Relaxed structures from a DFT study of CoCp(CO)2 adsorbed on bare Ti(0001)

They can include metastable forms and reference structures, such as a clean host or a free molecule. Learned potentials proposed many of the starting structures, and made any amorphous part.

A slab (C7CoH5O2Ti64, net moment 9.4 μB), relaxed in r2SCAN+rVV10 with the first 32 atoms held:
79
Lattice="11.7103 0 0 -5.8552 10.1414 0 0 0 28" pbc="T T F"
Ti 0 1.69 5
Ti 2.928 1.69 5
Ti 5.855 1.69 5
Ti 8.783 1.69 5
Ti -1.464 4.226 5
Ti 1.464 4.226 5
Ti 4.391 4.226 5
Ti 7.319 4.226 5
Ti -2.928 6.761 5
Ti 0 6.761 5
Ti 2.928 6.761 5
Ti 5.855 6.761 5
Ti -4.391 9.296 5
Ti -1.464 9.296 5
Ti 1.464 9.296 5
Ti 4.391 9.296 5
Ti 1.464 0.845 7.313
Ti 4.391 0.845 7.313
Ti 7.319 0.845 7.313
Ti 10.246 0.845 7.313
Ti 0 3.381 7.313
Ti 2.928 3.381 7.313
Ti 5.855 3.381 7.313
Ti 8.783 3.381 7.313
Ti -1.464 5.916 7.313
Ti 1.464 5.916 7.313
Ti 4.391 5.916 7.313
Ti 7.319 5.916 7.313
Ti -2.928 8.451 7.313
Ti 0 8.451 7.313
Ti 2.928 8.451 7.313
Ti 5.855 8.451 7.313
Ti -0.019 1.667 9.682
Ti 5.87 1.686 9.679
Ti 7.386 4.23 9.666
Ti 5.901 6.746 9.7
Ti 4.376 9.191 9.717
Ti -4.399 9.286 9.695
Ti -1.49 9.326 9.703
Ti 8.704 1.678 9.824
Ti 2.928 1.755 9.757
Ti -1.513 4.215 9.798
Ti 4.407 4.204 9.754
Ti 1.6 4.251 9.756
Ti -0.049 6.624 9.778
Ti -2.866 6.76 9.776
Ti 2.807 6.868 9.751
Ti 1.5 9.368 9.815
Ti 1.461 0.817 11.839
Ti 0.141 3.403 11.823
Ti 4.305 6.05 11.817
Ti -0.039 8.353 11.84
Ti 4.378 0.825 11.938
Ti 10.245 0.763 11.861
Ti 7.319 5.96 11.946
Ti 5.897 8.443 11.881
Ti -2.938 8.498 11.896
Ti 1.459 5.921 11.974
Ti 3.044 3.377 12.059
Ti 5.938 3.574 12.078
Ti -1.556 5.825 12.094
Ti 2.914 8.556 12.071
Ti 8.998 3.201 12.243
Ti 7.208 0.791 12.275
C 5.683 1.851 13.206
O 4.444 2.503 13.2
C 7.444 4.28 13.237
O 8.638 5.046 13.247
C 8.958 0.216 13.708
C 9.843 1.512 13.761
H 10.933 1.285 13.902
Co 7.287 2.514 13.984
H 3.618 9.441 14.088
C 7.839 0.604 14.64
C 9.237 2.394 14.787
H 1.24 10.016 14.939
H 9.753 3.265 15.172
C 8.207 1.708 15.478
H 7.769 1.968 16.434

A slab (C7CoH5O2Ti64, net moment 8.5 μB), relaxed in r2SCAN+rVV10 with the first 32 atoms held:
79
Lattice="11.7103 0 0 -5.8552 10.1414 0 0 0 28" pbc="T T F"
Ti 0 1.69 5
Ti 2.928 1.69 5
Ti 5.855 1.69 5
Ti 8.783 1.69 5
Ti -1.464 4.226 5
Ti 1.464 4.226 5
Ti 4.391 4.226 5
Ti 7.319 4.226 5
Ti -2.928 6.761 5
Ti 0 6.761 5
Ti 2.928 6.761 5
Ti 5.855 6.761 5
Ti -4.391 9.296 5
Ti -1.464 9.296 5
Ti 1.464 9.296 5
Ti 4.391 9.296 5
Ti 1.464 0.845 7.313
Ti 4.391 0.845 7.313
Ti 7.319 0.845 7.313
Ti 10.246 0.845 7.313
Ti 0 3.381 7.313
Ti 2.928 3.381 7.313
Ti 5.855 3.381 7.313
Ti 8.783 3.381 7.313
Ti -1.464 5.916 7.313
Ti 1.464 5.916 7.313
Ti 4.391 5.916 7.313
Ti 7.319 5.916 7.313
Ti -2.928 8.451 7.313
Ti 0 8.451 7.313
Ti 2.928 8.451 7.313
Ti 5.855 8.451 7.313
Ti 8.791 1.647 9.658
Ti 2.947 1.683 9.736
Ti 5.81 1.662 9.674
Ti 1.496 4.089 9.667
Ti 7.287 4.248 9.66
Ti 4.292 4.273 9.746
Ti -0.099 6.849 9.666
Ti 3.096 6.854 9.73
Ti 1.457 9.181 9.747
Ti -4.425 9.271 9.712
Ti -1.458 9.308 9.733
Ti -0.117 1.796 9.828
Ti -1.235 4.351 9.832
Ti -2.887 6.601 9.83
Ti 5.94 6.705 9.807
Ti 4.386 9.397 9.806
Ti 8.898 3.443 11.708
Ti 7.302 0.888 11.792
Ti 5.887 3.338 11.792
Ti 1.537 5.952 11.77
Ti 1.41 0.801 11.862
Ti 4.397 0.84 11.935
Ti -2.99 8.422 11.864
Ti 5.797 8.418 11.946
Ti 2.963 3.304 12.026
Ti 4.414 5.86 12.022
Ti -0.046 8.508 12.024
Ti 2.892 8.492 12.022
Ti 10.164 0.975 12.05
Ti 7.391 5.78 12.052
Ti 0.151 3.358 12.362
Ti -1.406 6.045 12.363
O 2.936 5.094 13.134
O 1.49 7.592 13.133
C 1.735 4.41 13.304
C 0.298 6.893 13.304
C 9.841 3.063 13.658
C 9.046 4.437 13.66
H 9.218 2.203 13.997
H 7.99 4.324 13.995
Co 0.144 5.147 13.972
C -0.732 3.318 14.602
C -1.878 5.294 14.606
H -0.138 2.494 14.985
H -2.297 6.219 14.992
C -0.96 4.505 15.375
H -0.575 4.726 16.364

A slab (C7CoH5O2Ti64, net moment 8.1 μB), relaxed in r2SCAN+rVV10 with the first 32 atoms held:
79
Lattice="11.7103 0 0 -5.8552 10.1414 0 0 0 28" pbc="T T F"
Ti 0 1.69 5
Ti 2.928 1.69 5
Ti 5.855 1.69 5
Ti 8.783 1.69 5
Ti -1.464 4.226 5
Ti 1.464 4.226 5
Ti 4.391 4.226 5
Ti 7.319 4.226 5
Ti -2.928 6.761 5
Ti 0 6.761 5
Ti 2.928 6.761 5
Ti 5.855 6.761 5
Ti -4.391 9.296 5
Ti -1.464 9.296 5
Ti 1.464 9.296 5
Ti 4.391 9.296 5
Ti 1.464 0.845 7.313
Ti 4.391 0.845 7.313
Ti 7.319 0.845 7.313
Ti 10.246 0.845 7.313
Ti 0 3.381 7.313
Ti 2.928 3.381 7.313
Ti 5.855 3.381 7.313
Ti 8.783 3.381 7.313
Ti -1.464 5.916 7.313
Ti 1.464 5.916 7.313
Ti 4.391 5.916 7.313
Ti 7.319 5.916 7.313
Ti -2.928 8.451 7.313
Ti 0 8.451 7.313
Ti 2.928 8.451 7.313
Ti 5.855 8.451 7.313
Ti -4.308 9.246 9.649
Ti -0.047 1.667 9.671
Ti 5.908 1.703 9.716
Ti 3.022 1.802 9.704
Ti 7.335 4.173 9.716
Ti 5.803 6.624 9.704
Ti -0.029 6.778 9.729
Ti 4.388 9.348 9.67
Ti 1.437 4.123 9.775
Ti -1.485 4.263 9.774
Ti -2.953 6.812 9.793
Ti 3 6.834 9.774
Ti -1.522 9.295 9.793
Ti 1.421 9.298 9.772
Ti 8.87 1.64 9.853
Ti 4.264 4.299 9.857
Ti 1.596 0.805 11.774
Ti 1.44 5.927 11.825
Ti 5.955 8.355 11.776
Ti 4.441 0.886 11.884
Ti 5.781 3.424 11.924
Ti 7.309 5.855 11.881
Ti 7.288 0.884 11.966
Ti -0.092 3.341 12.012
Ti 8.735 3.389 11.967
Ti -1.475 5.942 11.965
Ti -0.03 8.448 11.962
Ti 2.911 8.547 12.009
Ti 2.811 3.366 12.107
Ti 4.343 6.022 12.107
Ti -2.967 8.478 12.099
Ti 10.322 0.801 12.217
C 0.209 1.577 13.199
O 1.332 2.406 13.187
O 4.432 7.783 13.188
C 4.586 9.17 13.195
Co -5.538 9.951 13.976
H -2.932 8.659 14.559
C -3.867 9.084 14.919
H 6.475 7.32 15.03
H 2.512 1.091 15.22
C 6.658 8.362 15.243
C 1.804 0.286 15.352
C 5.763 9.255 15.902
C 0.525 0.385 15.976
H 4.77 9.007 16.245
H 0.092 1.282 16.388

A slab (C7CoH5O2Ti64, net moment 9.4 μB), relaxed in rev-vdW-DF2 with the first 32 atoms held:
79
Lattice="11.6682 0 0 -5.8341 10.1049 0 0 0 27.8992" pbc="T T F"
Ti 0 1.684 4.982
Ti 2.917 1.684 4.982
Ti 5.834 1.684 4.982
Ti 8.751 1.684 4.982
Ti -1.459 4.211 4.982
Ti 1.459 4.211 4.982
Ti 4.375 4.211 4.982
Ti 7.293 4.211 4.982
Ti -2.917 6.737 4.982
Ti 0 6.737 4.982
Ti 2.917 6.737 4.982
Ti 5.834 6.737 4.982
Ti -4.375 9.262 4.982
Ti -1.459 9.262 4.982
Ti 1.459 9.262 4.982
Ti 4.375 9.262 4.982
Ti 1.459 0.842 7.287
Ti 4.375 0.842 7.287
Ti 7.293 0.842 7.287
Ti 10.209 0.842 7.287
Ti 0 3.369 7.287
Ti 2.918 3.369 7.287
Ti 5.834 3.369 7.287
Ti 8.751 3.369 7.287
Ti -1.459 5.895 7.287
Ti 1.459 5.895 7.287
Ti 4.375 5.895 7.287
Ti 7.293 5.895 7.287
Ti -2.917 8.421 7.287
Ti 0 8.421 7.287
Ti 2.918 8.421 7.287
Ti 5.834 8.421 7.287
Ti 0.003 1.678 9.619
Ti 5.832 1.677 9.641
Ti 7.339 4.216 9.605
Ti 1.591 4.257 9.646
Ti 5.861 6.74 9.607
Ti 2.754 6.863 9.646
Ti 4.339 9.153 9.631
Ti -1.516 9.282 9.617
Ti 8.641 1.694 9.749
Ti 2.912 1.763 9.658
Ti -1.524 4.181 9.742
Ti 4.379 4.206 9.688
Ti -0.064 6.576 9.671
Ti -2.864 6.737 9.674
Ti -4.405 9.258 9.666
Ti 1.486 9.352 9.749
Ti 0.141 3.402 11.735
Ti 4.276 6.058 11.725
Ti -0.051 8.315 11.725
Ti 1.48 0.836 11.77
Ti 4.353 0.787 11.837
Ti 10.223 0.771 11.762
Ti 7.26 5.941 11.83
Ti -2.924 8.43 11.813
Ti 5.816 8.391 11.808
Ti 1.446 5.908 11.86
Ti 2.988 3.355 11.974
Ti 5.917 3.547 11.984
Ti -1.555 5.823 12.017
Ti 2.928 8.519 11.999
Ti 7.173 0.779 12.237
Ti 8.929 3.207 12.168
C 5.632 1.835 13.149
O 4.393 2.483 13.118
C 7.388 4.293 13.18
O 8.582 5.062 13.167
C 8.948 0.236 13.623
C 9.819 1.549 13.659
H -0.738 1.329 13.769
Co 7.24 2.522 13.936
H 3.661 9.417 13.974
C 7.849 0.6 14.588
C 9.231 2.418 14.707
H 1.287 9.957 14.91
H 9.747 3.302 15.087
C 8.216 1.718 15.417
H 7.801 1.966 16.395

A slab (C7CoH5O2Ti64, net moment 2.5 μB), relaxed in vdW-DF2 with the first 32 atoms held:
79
Lattice="11.8977 0 0 -5.9488 10.3037 0 0 0 28.448" pbc="T T F"
Ti 0 1.717 5.08
Ti 2.975 1.717 5.08
Ti 5.949 1.717 5.08
Ti 8.924 1.717 5.08
Ti -1.487 4.294 5.08
Ti 1.487 4.294 5.08
Ti 4.461 4.294 5.08
Ti 7.436 4.294 5.08
Ti -2.975 6.869 5.08
Ti 0 6.869 5.08
Ti 2.975 6.869 5.08
Ti 5.949 6.869 5.08
Ti -4.461 9.445 5.08
Ti -1.487 9.445 5.08
Ti 1.487 9.445 5.08
Ti 4.461 9.445 5.08
Ti 1.487 0.859 7.43
Ti 4.461 0.859 7.43
Ti 7.436 0.859 7.43
Ti 10.41 0.859 7.43
Ti 0 3.435 7.43
Ti 2.975 3.435 7.43
Ti 5.949 3.435 7.43
Ti 8.924 3.435 7.43
Ti -1.487 6.011 7.43
Ti 1.487 6.011 7.43
Ti 4.461 6.011 7.43
Ti 7.436 6.011 7.43
Ti -2.975 8.586 7.43
Ti 0 8.586 7.43
Ti 2.975 8.586 7.43
Ti 5.949 8.586 7.43
Ti -0.024 1.698 9.825
Ti 5.951 1.72 9.823
Ti 2.968 1.798 9.848
Ti 1.617 4.334 9.826
Ti 7.485 4.298 9.783
Ti 5.975 6.867 9.797
Ti 2.826 6.993 9.828
Ti -4.475 9.434 9.845
Ti 4.422 9.357 9.831
Ti -1.536 9.455 9.802
Ti -1.542 4.269 9.928
Ti 4.465 4.292 9.872
Ti -0.061 6.718 9.859
Ti -2.92 6.862 9.869
Ti 8.821 1.715 9.964
Ti 1.499 9.531 9.951
Ti 1.506 0.847 11.991
Ti 10.415 0.775 12.045
Ti 0.166 3.467 11.962
Ti 4.363 6.179 11.958
Ti -0.063 8.471 11.97
Ti -2.976 8.603 12.046
Ti 5.943 8.559 12.024
Ti 4.437 0.788 12.058
Ti 1.483 6.015 12.081
Ti 7.405 6.075 12.073
Ti 3.053 3.426 12.204
Ti 6.047 3.634 12.208
Ti -1.573 5.935 12.248
Ti 2.97 8.662 12.216
Ti 9.13 3.253 12.396
Ti 7.315 0.78 12.491
C 5.744 1.877 13.372
O 4.487 2.529 13.36
C 7.555 4.372 13.408
O 8.768 5.154 13.417
C 9.123 0.233 13.992
C 10.024 1.534 14.041
H 11.104 1.326 14.197
Co 7.371 2.574 14.212
H 3.687 9.608 14.321
C 8.012 0.596 14.949
C 9.417 2.412 15.082
H 1.336 10.167 15.272
H 9.917 3.292 15.464
C 8.363 1.738 15.748
H 7.902 2.024 16.686
